Relaxed point defects in Cu2Ga2TeS3 (C2)

Each is one defect in a periodic cell, named by the atoms that it adds and removes. Nearby atoms may have rearranged, and its site needn't be the most stable one. Unless it was free, the lattice is the bulk crystal's, which may come from another functional.

One S vacancy (Cu12Ga12S17Te6, charge +2), loosely relaxed in r2SCAN:
47
Lattice="3.6237 -8.2232 4.9437 3.6237 8.2232 4.9437 -4.8949 0 9.8794" pbc="T T T"
Ga 1.309 2.63 1.799
S 1.162 -3.994 3.642
S 1.327 1.445 3.73
Cu -0.338 -0.08 4.176
Te 3.507 -6.755 5.036
Te 3.662 -1.459 5.05
Cu 1.325 -2.328 5.115
Cu 1.641 2.73 5.637
S -0.139 -1.136 6.215
Ga 4.239 5.676 6.846
Ga 4.257 0.266 6.873
S 2.399 1.514 7.411
S 2.399 6.951 7.413
Ga 0.541 0.268 7.947
Ga 0.557 5.68 7.974
S 4.941 -1.13 8.61
S -1.275 1.544 8.636
S -1.366 -3.855 8.666
Cu -2.959 0.072 9.246
Cu 3.155 2.731 9.185
Cu 3.476 -2.327 9.707
Te 1.296 -6.755 9.777
Te 1.139 -1.456 9.768
Te 1.164 4.121 9.913
Cu -0.895 -2.746 10.627
Cu -0.876 2.695 10.63
Cu 5.141 -0.078 10.651
S -2.498 -1.219 11.133
S 3.472 1.444 11.09
S 3.636 -3.992 11.178
Ga 1.781 -5.241 11.831
Ga 1.715 0.059 11.753
Ga 1.708 5.753 11.796
S -0.049 -3.963 12.349
S -0.044 7.108 12.349
S -0.051 1.415 12.352
Ga -1.878 -5.24 12.867
Ga -1.815 0.057 12.947
Ga -1.801 5.762 12.905
Ga 3.512 2.642 13.011
S 2.398 -1.215 13.567
Cu 0.797 -2.746 14.069
Cu 0.768 2.69 14.077
Te -1.262 4.123 14.781
Cu 2.862 0.075 15.452
S 1.264 -3.843 16.037
S 1.177 1.542 16.065

One S vacancy (Cu12Ga12S17Te6, charge -2), loosely relaxed in r2SCAN:
47
Lattice="3.6237 -8.2232 4.9437 3.6237 8.2232 4.9437 -4.8949 0 9.8794" pbc="T T T"
S 1.18 -4.014 3.653
S 1.229 1.429 3.721
Cu -0.518 0.043 4.259
Te 3.516 -1.512 5.061
Te 3.65 -6.545 5.236
Cu 1.625 2.67 5.616
Cu 1.361 -2.959 5.757
S -0.123 -1.21 6.171
Ga 4.255 0.17 6.9
Ga 4.232 5.653 6.866
Ga 0.75 -4.68 7.401
Ga 4.045 -4.671 7.415
S 2.4 1.47 7.411
S 2.404 6.96 7.414
Ga 0.543 0.171 7.916
Ga 0.569 5.657 7.954
S -1.353 -3.945 8.613
S -1.244 1.497 8.612
S 4.918 -1.201 8.651
Cu 3.426 -2.95 9.06
Cu 3.173 2.665 9.21
Cu -2.983 0.104 9.316
Te 1.164 -6.545 9.579
Te 1.275 -1.505 9.759
Te 1.192 4.143 9.937
Cu -0.84 -2.785 10.538
Cu 5.329 0.041 10.569
Cu -0.81 2.671 10.607
S -2.476 -1.262 11.143
S 3.571 1.419 11.099
S 3.619 -4.006 11.165
Ga 1.777 -5.331 11.744
Ga 1.837 0.112 11.744
Ga 1.707 5.754 11.913
S -0.048 -4.009 12.348
S -0.05 7.18 12.35
S -0.048 1.348 12.351
Ga -1.81 5.758 12.788
Ga -1.867 -5.335 12.955
Ga -1.934 0.117 12.957
S 2.38 -1.263 13.56
Cu 0.714 2.665 14.097
Cu 0.735 -2.782 14.159
Te -1.286 4.142 14.759
Cu 2.893 0.109 15.38
S 1.253 -3.943 16.088
S 1.15 1.494 16.089

One S vacancy (Cu12Ga12S17Te6, charge -1, atomic moments summing to 0.8 μB), loosely relaxed in r2SCAN:
47
Lattice="3.6237 -8.2232 4.9437 3.6237 8.2232 4.9437 -4.8949 0 9.8794" pbc="T T T"
S 1.187 -4.011 3.703
S 1.205 1.471 3.708
Cu -0.505 0.031 4.271
Te 3.515 -1.474 5.029
Te 3.649 -6.579 5.207
Cu 1.637 2.671 5.613
Cu 1.434 -2.973 5.826
S -0.088 -1.237 6.181
Ga 4.249 0.173 6.899
Ga 4.245 5.661 6.897
Ga 4.049 -4.734 7.317
S 2.4 1.477 7.41
S 2.401 6.961 7.414
Ga 0.746 -4.741 7.498
Ga 0.548 0.178 7.92
Ga 0.553 5.665 7.923
S -1.327 -3.951 8.606
S 4.89 -1.231 8.642
S -1.246 1.496 8.607
Cu 3.366 -2.97 8.998
Cu 3.163 2.665 9.211
Cu -2.966 0.09 9.309
Te 1.16 -6.588 9.607
Te 1.278 -1.471 9.786
Te 1.173 4.149 9.913
Cu -0.831 -2.781 10.53
Cu 5.312 0.032 10.558
Cu -0.821 2.682 10.597
S 3.611 -4.008 11.119
S -2.468 -1.258 11.14
S 3.593 1.464 11.114
Ga 1.778 -5.324 11.749
Ga 1.843 0.151 11.772
Ga 1.713 5.747 11.89
S -0.049 -4.004 12.349
S -0.049 1.384 12.352
S -0.045 7.163 12.352
Ga -1.808 5.752 12.807
Ga -1.874 -5.324 12.946
Ga -1.944 0.156 12.925
S 2.369 -1.255 13.562
Cu 0.724 2.679 14.106
Cu 0.728 -2.78 14.168
Te -1.268 4.152 14.779
Cu 2.873 0.09 15.393
S 1.229 -3.948 16.093
S 1.148 1.491 16.093

One Te vacancy (Cu12Ga12S18Te5, charge +2), loosely relaxed in r2SCAN:
47
Lattice="3.6237 -8.2232 4.9437 3.6237 8.2232 4.9437 -4.8949 0 9.8794" pbc="T T T"
S 1.187 -3.969 3.635
S 1.188 1.448 3.681
Cu -0.463 -0.024 4.303
Cu 1.585 -2.677 5.513
Cu 1.606 2.72 5.587
S -0.037 -1.226 6.207
Ga 4.179 0.251 6.918
Ga 4.188 5.76 6.878
S 2.326 -4.003 7.249
S 2.35 1.53 7.423
S 2.401 7.076 7.397
Ga 4.384 -4.871 7.5
Ga 0.522 -5.292 7.931
Ga 0.572 5.729 7.914
Ga 0.538 0.193 7.965
S -1.251 -3.967 8.639
S 4.829 -1.219 8.618
S -1.257 1.524 8.678
Cu 3.222 -2.876 9.069
Cu -2.62 -0.205 9.163
Cu 3.173 2.746 9.179
Te 1.179 -6.805 9.882
Te 1.178 -1.424 9.88
Te 1.18 4.177 9.88
Cu 4.981 -0.206 10.606
Cu -0.813 2.748 10.593
Cu -0.868 -2.873 10.696
S 3.604 -3.967 11.127
S 3.613 1.518 11.092
S -2.477 -1.215 11.151
Ga 1.832 -5.291 11.836
Ga 1.815 0.189 11.801
Ga 1.782 5.728 11.851
Ga -2.029 -4.877 12.269
S 0.007 1.529 12.346
S -0.043 7.079 12.372
S 0.025 -4.002 12.517
Ga -1.825 0.255 12.848
Ga -1.831 5.763 12.887
S 2.39 -1.227 13.562
Cu 0.749 2.723 14.182
Cu 0.768 -2.681 14.254
Te -1.268 -1.3 14.82
Te -1.269 4.163 14.82
Cu 2.819 -0.023 15.464
S 1.172 -3.968 16.132
S 1.164 1.445 16.086

One Te vacancy (Cu12Ga12S18Te5, charge -2), loosely relaxed in r2SCAN:
47
Lattice="3.6237 -8.2232 4.9437 3.6237 8.2232 4.9437 -4.8949 0 9.8794" pbc="T T T"
S 1.202 -3.917 3.707
S 1.238 1.517 3.747
Cu -0.411 0.036 4.268
Cu 1.626 2.747 5.648
Cu 1.559 -2.736 5.656
S -0.042 -1.176 6.223
Ga 4.265 -5.776 6.345
Ga 4.255 0.26 6.824
Ga 4.271 5.703 6.949
S 2.453 -4.047 7.311
S 2.427 7.095 7.37
S 2.394 1.534 7.452
Ga 0.612 -5.173 7.92
Ga 0.576 5.778 7.884
Ga 0.543 0.253 7.964
S -1.252 -3.936 8.638
S 4.831 -1.164 8.612
S -1.27 1.578 8.653
Cu 3.196 -2.791 9.093
Cu -2.76 -0.043 9.222
Cu 3.192 2.813 9.191
Te 1.18 -6.761 9.884
Te 1.177 -1.359 9.88
Te 1.18 4.251 9.88
Cu 5.119 -0.056 10.553
Cu -0.835 2.818 10.583
Cu -0.848 -2.785 10.666
S 3.603 -3.933 11.127
S 3.625 1.568 11.115
S -2.484 -1.164 11.156
Ga 1.742 -5.167 11.847
Ga 1.809 0.249 11.801
Ga 1.778 5.776 11.881
S -0.041 1.531 12.317
S -0.065 7.1 12.404
S -0.102 -4.04 12.452
Ga -1.914 5.713 12.819
Ga -1.904 0.259 12.943
Ga -1.89 -5.779 13.417
S 2.398 -1.174 13.546
Cu 0.797 -2.733 14.107
Cu 0.726 2.744 14.119
Te -1.269 -1.359 14.821
Te -1.268 4.205 14.822
Cu 2.764 0.034 15.505
S 1.113 1.517 16.021
S 1.158 -3.906 16.06

One Te vacancy (Cu12Ga12S18Te5, charge +1, atomic moments summing to 0.7 μB), relaxed in r2SCAN:
47
Lattice="3.6237 -8.2232 4.9437 3.6237 8.2232 4.9437 -4.8949 0 9.8794" pbc="T T T"
S 1.149 -3.98 3.624
S 1.191 1.401 3.649
Cu -0.479 -0.021 4.3
Cu 1.553 -2.691 5.481
Cu 1.606 2.705 5.538
S -0.046 -1.221 6.2
Ga 4.179 0.231 6.898
Ga 4.166 5.756 6.915
S 2.293 -4.013 7.215
S 2.347 1.52 7.399
S 2.381 7.088 7.39
Ga 4.455 -4.71 7.752
Ga 0.532 -5.271 7.896
Ga 0.566 5.727 7.913
Ga 0.549 0.179 7.961
S -1.254 -3.977 8.625
S 4.838 -1.221 8.602
S -1.234 1.509 8.688
Cu 3.244 -2.891 9.057
Cu -2.612 -0.203 9.183
Cu 3.157 2.732 9.168
Te 1.179 -6.774 9.882
Te 1.178 -1.448 9.881
Te 1.182 4.181 9.88
Cu 4.969 -0.206 10.584
Cu -0.792 2.735 10.604
Cu -0.891 -2.889 10.706
S 3.606 -3.977 11.142
S 3.588 1.503 11.081
S -2.487 -1.22 11.165
S -2.411 4.246 11.195
Ga 1.803 0.177 11.805
Ga 1.821 -5.269 11.87
Ga 1.789 5.727 11.851
Ga -2.097 -4.713 12.012
S 0.007 1.519 12.374
S -0.024 7.089 12.379
S 0.059 -4.009 12.551
Ga -1.826 0.231 12.87
Ga -1.811 5.758 12.851
S 2.4 -1.22 13.566
Cu 0.749 2.706 14.236
Cu 0.801 -2.69 14.285
Te -1.268 -1.339 14.822
Te -1.269 4.184 14.821
Cu 2.835 -0.02 15.467
S 1.163 1.399 16.122

One Te vacancy (Cu12Ga12S18Te5, charge -1, atomic moments summing to 0.7 μB), relaxed in r2SCAN:
47
Lattice="3.6237 -8.2232 4.9437 3.6237 8.2232 4.9437 -4.8949 0 9.8794" pbc="T T T"
S 1.192 1.557 3.585
S 1.235 -3.95 3.738
Cu -0.39 0.055 4.258
Cu 1.584 2.719 5.565
Cu 1.579 -2.709 5.655
S -0.046 -1.174 6.211
Ga 4.119 -5.535 6.346
Ga 4.263 0.274 6.874
Ga 4.276 5.662 6.94
S 2.431 -4.004 7.341
S 2.372 1.538 7.408
S 2.446 7.05 7.397
Ga 0.598 -5.203 7.921
Ga 0.575 5.753 7.905
Ga 0.534 0.251 7.958
S -1.242 -3.948 8.631
S 4.847 -1.183 8.626
S -1.296 1.553 8.666
Cu 3.205 -2.779 9.129
Cu -2.752 -0.118 9.176
Cu 3.199 2.779 9.175
Te 1.179 -6.784 9.883
Te 1.178 -1.357 9.879
Te 1.182 4.206 9.881
Cu -0.856 -2.771 10.633
Cu 5.105 -0.127 10.596
Cu -0.837 2.784 10.597
S 3.593 -3.947 11.135
S -2.5 -1.181 11.142
S 3.649 1.545 11.104
Ga 1.755 -5.2 11.845
Ga 1.816 0.246 11.807
Ga 1.782 5.753 11.859
S -0.08 -4 12.425
S -0.017 1.536 12.362
S -0.083 7.054 12.372
Ga -1.916 5.672 12.828
Ga -1.912 0.275 12.893
Ga -1.753 -5.538 13.422
S 2.402 -1.174 13.555
Cu 0.776 -2.708 14.111
Cu 0.77 2.716 14.205
Te -1.27 -1.307 14.82
Te -1.269 4.159 14.82
Cu 2.743 0.055 15.508
S 1.129 -3.942 16.031
S 1.161 1.555 16.186

One Cu vacancy (Cu11Ga12S18Te6, charge -1), relaxed in r2SCAN:
47
Lattice="3.6237 -8.2232 4.9437 3.6237 8.2232 4.9437 -4.8949 0 9.8794" pbc="T T T"
S 1.23 1.579 3.644
S 1.191 -3.951 3.678
Te 3.615 -6.787 4.943
Te 3.598 -1.308 4.92
Te 3.621 4.173 4.954
Cu 1.574 -2.72 5.639
Cu 1.608 2.732 5.611
S -0.068 -1.238 6.245
Ga 4.261 -5.224 6.908
Ga 4.238 0.224 6.88
Ga 4.184 5.757 6.909
S 2.395 -3.945 7.406
S 2.39 1.509 7.411
S 2.352 7.017 7.419
Ga 0.538 0.195 7.927
Ga 0.565 5.712 7.912
Ga 0.592 -5.293 7.985
S 4.828 -1.222 8.618
S -1.247 1.52 8.634
S -1.237 -4.005 8.662
Cu 3.187 -2.75 9.207
Cu -2.894 0.001 9.203
Cu 3.18 2.736 9.199
Te 1.374 -6.901 9.826
Te 1.178 -1.319 9.901
Te 1.176 4.162 9.892
Cu -0.847 -2.738 10.569
Cu 5.226 -0.018 10.567
Cu -0.842 2.751 10.56
S 3.583 -3.975 11.147
S -2.491 -1.212 11.144
S 3.589 1.529 11.147
Ga 1.769 -5.307 11.793
Ga 1.797 0.239 11.852
Ga 1.823 5.69 11.883
S -0.044 -3.974 12.343
S -0.045 1.539 12.353
S -0.038 6.997 12.356
Ga -1.899 -5.243 12.862
Ga -1.916 0.28 12.86
Ga -1.878 5.713 12.867
S 2.38 -1.213 13.576
Cu 0.722 -2.722 14.119
Cu 0.728 2.723 14.167
Cu 2.893 0.051 15.481
S 1.15 -3.927 16.056
S 1.175 1.499 16.08

One Ga vacancy (Cu12Ga11S18Te6, charge -3), loosely relaxed in r2SCAN:
47
Lattice="3.6237 -8.2232 4.9437 3.6237 8.2232 4.9437 -4.8949 0 9.8794" pbc="T T T"
S 1.222 -3.957 3.649
S 1.17 1.471 3.665
Cu -0.407 -0.031 4.249
Te 3.565 4.17 4.899
Te 3.714 -6.561 5.189
Cu 1.576 -2.759 5.634
Cu 1.594 2.635 5.574
S -0.066 -1.213 6.209
Ga 4.253 0.175 6.899
Ga 4.258 5.693 6.853
S 2.353 -3.981 7.365
S 2.419 1.504 7.422
S 2.408 7.001 7.379
Ga 0.586 -5.141 7.912
Ga 0.549 0.233 7.926
Ga 0.578 5.704 7.887
S -1.319 -3.97 8.644
S 4.856 -1.229 8.638
S -1.239 1.531 8.638
Cu 3.181 -2.806 9.111
Cu 3.227 2.734 9.207
Cu -3.01 0.102 9.27
Te 1.169 -6.795 9.848
Te 1.203 -1.326 9.875
Te 1.21 4.169 9.869
Cu 5.376 0.09 10.494
Cu -0.831 -2.741 10.554
Cu -0.837 2.784 10.598
S 3.597 -3.989 11.116
S -2.465 -1.219 11.143
S 3.61 1.525 11.158
Ga 1.783 -5.266 11.828
Ga 1.792 0.259 11.825
Ga 1.763 5.725 11.864
S -0.05 -3.975 12.337
S -0.074 1.495 12.361
S -0.033 7.048 12.403
Ga -1.894 5.672 12.725
Ga -1.841 -5.375 12.981
Ga -1.984 0.239 12.956
S 2.411 -1.21 13.542
Cu 0.821 -2.773 14.135
Cu 0.672 2.717 14.163
Te -1.242 -1.383 14.819
Cu 2.802 -0.007 15.518
S 1.165 -3.939 16.044
S 1.137 1.5 16.085

One Ga vacancy (Cu12Ga11S18Te6, charge -2, atomic moments summing to 0.8 μB), relaxed in r2SCAN:
47
Lattice="3.6237 -8.2232 4.9437 3.6237 8.2232 4.9437 -4.8949 0 9.8794" pbc="T T T"
S 1.175 1.485 3.649
S 1.21 -3.953 3.667
Cu -0.392 -0.016 4.25
Te 3.581 4.153 4.905
Te 3.699 -6.566 5.234
Cu 1.573 -2.733 5.642
Cu 1.592 2.645 5.563
S -0.07 -1.212 6.202
Ga 4.244 0.184 6.907
Ga 4.259 5.684 6.852
S 2.367 -4.016 7.307
S 2.404 1.51 7.421
S 2.419 6.996 7.389
Ga 0.58 -5.175 7.895
Ga 0.547 0.228 7.922
Ga 0.58 5.706 7.89
S -1.299 -3.974 8.636
S 4.859 -1.225 8.645
S -1.241 1.536 8.644
Cu 3.182 -2.831 9.065
Cu 3.209 2.739 9.205
Cu -2.988 0.091 9.286
Te 1.175 -6.794 9.848
Te 1.202 -1.356 9.852
Te 1.203 4.179 9.878
Cu 5.367 0.086 10.51
Cu -0.841 -2.743 10.551
Cu -0.835 2.79 10.599
S 3.595 -3.984 11.113
S 3.592 1.51 11.138
S -2.465 -1.211 11.153
Ga 1.781 -5.259 11.825
Ga 1.79 0.227 11.821
Ga 1.76 5.731 11.868
S -0.057 -3.972 12.349
S -0.056 1.494 12.35
S -0.045 7.065 12.415
Ga -1.895 5.66 12.736
Ga -1.858 -5.346 12.987
Ga -1.969 0.257 12.961
S 2.414 -1.21 13.547
Cu 0.815 -2.759 14.133
Cu 0.695 2.701 14.163
Te -1.238 -1.366 14.822
Cu 2.8 0.001 15.518
S 1.165 -3.935 16.033
S 1.142 1.504 16.116

One interstitial S atom (Cu12Ga12S19Te6, charge -2), loosely relaxed in r2SCAN:
49
Lattice="3.6237 -8.2232 4.9437 3.6237 8.2232 4.9437 -4.8949 0 9.8794" pbc="T T T"
S 1.234 -3.988 3.621
S 1.253 1.56 3.636
Cu -0.437 0.098 4.178
Te 3.537 4.22 4.927
Te 3.65 -1.399 5.021
Te 3.727 -6.578 5.111
Cu 1.491 -2.761 5.569
Cu 1.583 2.71 5.605
S -0.071 -1.165 6.097
Ga 4.659 -4.924 6.848
Ga 4.338 0.295 6.891
Ga 4.234 5.692 6.866
S 1.869 -4.169 7.285
S 2.406 1.499 7.357
S 2.391 7.001 7.42
S 4.366 -2.956 7.815
Ga 0.586 0.179 7.848
Ga 0.548 5.679 7.912
Ga 0.153 -5.271 7.963
S -1.211 1.425 8.602
S 5.431 -0.388 8.69
Cu 3.287 2.641 9.123
Cu 2.73 -3.287 9.244
Cu -2.947 0.049 9.243
Te 1.115 -6.794 9.839
Te 1.158 -1.412 9.8
Te 1.38 4.173 9.817
Cu -0.499 2.551 10.418
Cu -0.89 -2.732 10.575
Cu 5.269 0.269 10.851
S -1.911 4.224 10.898
S 3.412 1.479 11.147
S 3.525 -4.073 11.203
S -2.506 -1.215 11.159
Ga 1.728 0.094 11.781
Ga 1.752 5.782 11.799
Ga 1.734 -5.334 11.867
S -0.058 -3.969 12.334
S -0.048 1.425 12.329
S -0.038 7.072 12.356
Ga -1.87 -5.313 12.844
Ga -1.957 5.79 12.803
Ga -1.901 0.169 12.956
S 2.385 -1.245 13.549
S 2.124 4.363 13.601
Cu 0.799 -2.807 14.134
Cu 0.567 2.757 14.059
Cu 2.772 0.006 15.492
S 1.172 1.623 15.927

One interstitial S atom (Cu12Ga12S19Te6, charge -1, atomic moments summing to 0.8 μB), loosely relaxed in r2SCAN:
49
Lattice="3.6237 -8.2232 4.9437 3.6237 8.2232 4.9437 -4.8949 0 9.8794" pbc="T T T"
S 1.217 -3.98 3.635
S 1.275 1.533 3.652
Cu -0.434 0.093 4.173
Te 3.544 4.216 4.933
Te 3.652 -1.404 5.025
Te 3.709 -6.615 5.074
Cu 1.487 -2.732 5.568
Cu 1.587 2.72 5.611
S -0.082 -1.149 6.104
Ga 4.71 -5.05 6.826
Ga 4.333 0.292 6.883
Ga 4.24 5.698 6.869
S 1.867 -4.165 7.246
S 2.406 1.505 7.359
S 2.397 7.005 7.418
S 4.366 -3.106 7.784
Ga 0.581 0.197 7.847
Ga 0.545 5.701 7.899
Ga 0.151 -5.261 7.984
S -1.221 1.447 8.603
S 5.363 -0.477 8.695
Cu 3.269 2.658 9.126
Cu 2.705 -3.302 9.194
Cu -2.934 0.035 9.239
Te 1.122 -6.792 9.837
Te 1.171 -1.391 9.799
Te 1.354 4.183 9.816
Cu -0.508 2.572 10.438
Cu -0.87 -2.728 10.574
Cu 5.266 0.265 10.843
S -1.898 4.283 10.909
S 3.529 -4.053 11.188
S -2.494 -1.217 11.156
S 3.424 1.502 11.15
Ga 1.738 0.115 11.792
Ga 1.749 5.794 11.806
Ga 1.728 -5.321 11.86
S -0.06 -3.959 12.344
S -0.048 1.433 12.344
S -0.04 7.084 12.356
Ga -1.882 -5.291 12.842
Ga -1.946 5.809 12.847
Ga -1.885 0.147 12.954
S 2.388 -1.227 13.55
S 2.124 4.373 13.605
Cu 0.801 -2.787 14.137
Cu 0.579 2.759 14.074
Cu 2.773 0.017 15.496
S 1.168 1.62 15.946

One interstitial Te atom (Cu12Ga12S18Te7, charge -2), loosely relaxed in r2SCAN:
49
Lattice="3.6237 -8.2232 4.9437 3.6237 8.2232 4.9437 -4.8949 0 9.8794" pbc="T T T"
S 1.26 -4.005 3.682
S 0.706 1.394 3.915
Cu -0.756 -0.203 4.454
Te 3.337 -1.023 4.595
Te 3.569 -6.932 4.903
Te 3.635 4.065 5.018
Cu 1.689 -2.738 5.538
Cu 1.609 2.565 5.663
S -0.031 -1.368 6.233
S -0.024 4.119 6.196
Ga 4.398 -0.194 6.84
Ga 4.309 5.68 6.905
Ga 3.882 -5.5 7.05
S 2.326 -3.904 7.41
S 2.53 1.361 7.395
S 2.425 6.91 7.478
Ga 0.696 0.111 7.85
Ga 0.602 5.586 7.871
Ga 0.55 -5.249 8.01
S -1.092 1.382 8.527
S -1.224 -3.979 8.758
S 4.726 -1.241 8.953
Cu 3.246 2.672 9.099
Cu 3.155 -2.849 9.269
Cu -2.772 0.043 9.264
Te 1.182 -1.362 9.899
Te 1.333 4.185 9.88
Te 0.908 -6.9 9.956
Cu -0.141 2.259 10.345
Cu -0.836 -2.718 10.683
Cu 5.239 -0.029 10.754
S 3.756 1.634 11.109
S -2.482 -1.183 11.156
Te -2.172 3.178 11.597
Ga 2.087 0.21 11.724
Ga 1.791 -5.365 11.826
Ga 1.811 5.646 11.972
S -0.024 -4.037 12.395
S 0.346 1.388 12.386
S 0.099 6.996 12.522
Ga -2.152 0.74 12.648
Ga -1.895 -5.34 12.867
Ga -1.885 5.818 13.112
S 2.531 -1.26 13.397
Cu 0.498 -2.345 13.744
Cu 0.796 2.67 14.195
Cu 2.563 -0.348 15.652
S 0.911 -2.094 16.001
S 1.112 1.449 16.122

One interstitial Te atom (Cu12Ga12S18Te7, charge -1, atomic moments summing to 0.8 μB), loosely relaxed in r2SCAN:
49
Lattice="3.6237 -8.2232 4.9437 3.6237 8.2232 4.9437 -4.8949 0 9.8794" pbc="T T T"
S 1.263 -4.01 3.678
S 0.775 1.37 3.922
Cu -0.724 -0.196 4.45
Te 3.339 -1.045 4.612
Te 3.602 -6.934 4.929
Te 3.628 4.063 5.002
Cu 1.682 -2.755 5.548
Cu 1.616 2.568 5.671
S -0.028 -1.372 6.241
S -0.013 4.125 6.194
Ga 4.36 -0.15 6.861
Ga 4.318 5.674 6.902
Ga 3.847 -5.515 7.104
S 2.316 -3.902 7.433
S 2.522 1.371 7.41
S 2.442 6.907 7.482
Ga 0.691 0.108 7.86
Ga 0.609 5.586 7.871
Ga 0.537 -5.253 8.024
S -1.108 1.38 8.522
S -1.233 -3.982 8.761
S 4.762 -1.23 8.941
Cu 3.249 2.679 9.116
Cu -2.771 -0.004 9.248
Cu 3.174 -2.82 9.275
Te 1.186 -1.363 9.905
Te 1.32 4.172 9.88
Te 0.934 -6.903 9.961
Cu -0.186 2.258 10.344
Cu -0.837 -2.714 10.679
Cu 5.251 -0.033 10.758
S 3.753 1.622 11.119
S -2.472 -1.18 11.165
Te -2.246 3.239 11.493
Ga 2.067 0.209 11.732
Ga 1.798 -5.349 11.82
Ga 1.811 5.634 11.968
S -0.032 -4.036 12.387
S 0.319 1.407 12.39
S 0.088 6.992 12.489
Ga -2.089 0.75 12.629
Ga -1.891 -5.348 12.873
Ga -1.864 5.82 13.096
S 2.537 -1.257 13.4
Cu 0.509 -2.368 13.759
Cu 0.778 2.678 14.203
Cu 2.554 -0.341 15.609
S 0.872 -2.099 15.98
S 1.109 1.442 16.123

One interstitial Ga atom (Cu12Ga13S18Te6, charge +3), loosely relaxed in r2SCAN:
49
Lattice="3.6237 -8.2232 4.9437 3.6237 8.2232 4.9437 -4.8949 0 9.8794" pbc="T T T"
S 1.184 -4.01 3.703
S 1.164 1.535 3.719
Cu -0.469 0.025 4.251
Te 3.585 4.169 4.928
Te 3.586 -6.745 4.97
Te 3.611 -1.33 4.989
Cu 1.604 -2.783 5.586
Cu 1.568 2.756 5.641
S -0.006 -1.262 6.097
Ga 4.264 0.282 6.879
Ga 4.172 5.637 6.944
Ga 4.168 -5.182 7.021
S 2.364 -3.889 7.433
S 2.424 1.551 7.374
S 2.385 6.975 7.462
Ga 0.662 0.159 7.79
Ga 0.535 -5.227 7.877
Ga 0.507 5.698 7.933
S -1.183 1.493 8.194
S -1.252 -3.927 8.592
S 4.814 -1.13 8.644
Cu 3.169 -2.626 9.181
Cu 3.146 2.722 9.188
Cu -3.306 -0.437 9.334
Te 1.144 -6.777 9.805
Te 1.12 -1.282 9.852
Te 1.127 4.114 9.89
Ga -2.138 1.477 10.246
Cu -0.839 -2.762 10.541
Cu 5.235 -0.059 10.629
S 3.616 -3.871 11.055
S 3.653 1.537 11.067
S -2.482 -1.297 11.219
Cu -0.763 3.106 11.276
Ga 1.771 -5.096 11.618
Ga 1.888 0.214 11.782
Ga 1.82 5.719 11.788
S -0.082 6.991 12.269
S -0.039 -3.903 12.357
S 0.053 1.454 12.501
Ga -1.883 -5.202 12.79
Ga -1.937 5.792 12.912
Ga -1.913 0.23 12.964
S 2.383 -1.186 13.563
Cu 0.733 -2.664 14.122
Cu 0.743 2.823 14.176
Cu 2.78 0.037 15.483
S 1.17 1.556 16.04
S 1.049 -3.841 16.089

One interstitial Ga atom (Cu12Ga13S18Te6, charge +1), relaxed in r2SCAN:
49
Lattice="3.6237 -8.2232 4.9437 3.6237 8.2232 4.9437 -4.8949 0 9.8794" pbc="T T T"
S 1.177 -4.026 3.695
S 1.159 1.528 3.708
Cu -0.462 0 4.236
Te 3.586 4.161 4.925
Te 3.583 -6.779 4.987
Cu 1.627 -2.767 5.561
Cu 1.568 2.756 5.597
S -0.02 -1.284 6.089
Ga 4.232 0.257 6.846
Ga 4.168 5.635 6.935
Ga 4.178 -5.206 6.991
S 2.377 -3.88 7.411
S 2.38 1.527 7.353
S 2.364 6.968 7.432
Ga 0.55 -5.209 7.839
Ga 0.615 0.144 7.793
Ga 0.5 5.699 7.916
S -1.33 1.326 8.152
S -1.192 -3.883 8.589
S 4.761 -1.138 8.64
Cu 3.114 -2.636 9.202
Cu -3.156 -0.339 9.234
Cu 3.156 2.688 9.156
Te 1.138 -6.777 9.753
Te 1.13 4.093 9.838
Te 1.092 -1.24 9.894
Ga -1.978 1.501 10.398
Cu -0.845 -2.787 10.581
Cu 5.198 -0.045 10.602
S 3.586 -3.912 11.069
S 3.615 1.541 11.078
S -2.531 -1.358 11.167
Cu -0.658 3.254 11.387
Ga 1.752 -5.166 11.635
Ga 1.844 0.286 11.834
Ga 1.79 5.696 11.765
S -0.107 6.962 12.244
S -0.044 -3.95 12.372
S 0.164 1.566 12.667
Ga -1.881 0.333 12.794
Ga -1.883 -5.246 12.868
Ga -1.967 5.8 12.931
S 2.371 -1.212 13.542
Cu 0.713 -2.681 14.127
Cu 0.872 2.918 14.342
Te -1.305 -1.28 14.761
Cu 2.787 0.023 15.446
S 1.035 -3.819 16.135
S 1.188 1.52 16.126

One interstitial Ga atom (Cu12Ga13S18Te6, charge +2, atomic moments summing to 0.8 μB), relaxed in r2SCAN:
49
Lattice="3.6237 -8.2232 4.9437 3.6237 8.2232 4.9437 -4.8949 0 9.8794" pbc="T T T"
S 1.182 -4.007 3.687
S 1.17 1.526 3.701
Cu -0.461 0.012 4.239
Te 3.603 -1.322 4.945
Te 3.582 4.171 4.929
Te 3.602 -6.779 4.971
Cu 1.607 -2.781 5.573
Cu 1.564 2.743 5.609
S -0.016 -1.273 6.094
Ga 4.227 0.27 6.865
Ga 4.177 5.654 6.926
Ga 4.159 -5.197 6.998
S 2.364 -3.885 7.427
S 2.382 1.541 7.368
S 2.373 6.972 7.445
Ga 0.633 0.139 7.804
Ga 0.537 -5.217 7.862
Ga 0.505 5.692 7.921
S -1.309 1.347 8.186
S -1.23 -3.905 8.589
S 4.781 -1.129 8.647
Cu 3.154 -2.652 9.207
Cu -3.072 -0.276 9.188
Cu 3.155 2.713 9.168
Te 1.137 -6.791 9.772
Te 1.118 -1.276 9.875
Te 1.125 4.098 9.86
Ga -2.051 1.579 10.374
Cu -0.85 -2.77 10.557
Cu 5.215 -0.054 10.618
S 3.588 -3.92 11.081
S 3.636 1.546 11.071
S -2.508 -1.297 11.159
Cu -0.694 3.223 11.397
Ga 1.739 -5.157 11.633
Ga 1.884 0.235 11.801
Ga 1.803 5.707 11.769
S -0.099 6.969 12.249
S -0.051 -3.931 12.363
S 0.107 1.485 12.575
Ga -1.889 -5.229 12.835
Ga -1.9 0.246 12.89
Ga -1.953 5.812 12.937
S 2.382 -1.206 13.553
Cu 0.729 -2.682 14.121
Cu 0.797 2.862 14.248
Cu 2.774 0.027 15.465
S 1.036 -3.809 16.126
S 1.163 1.536 16.082
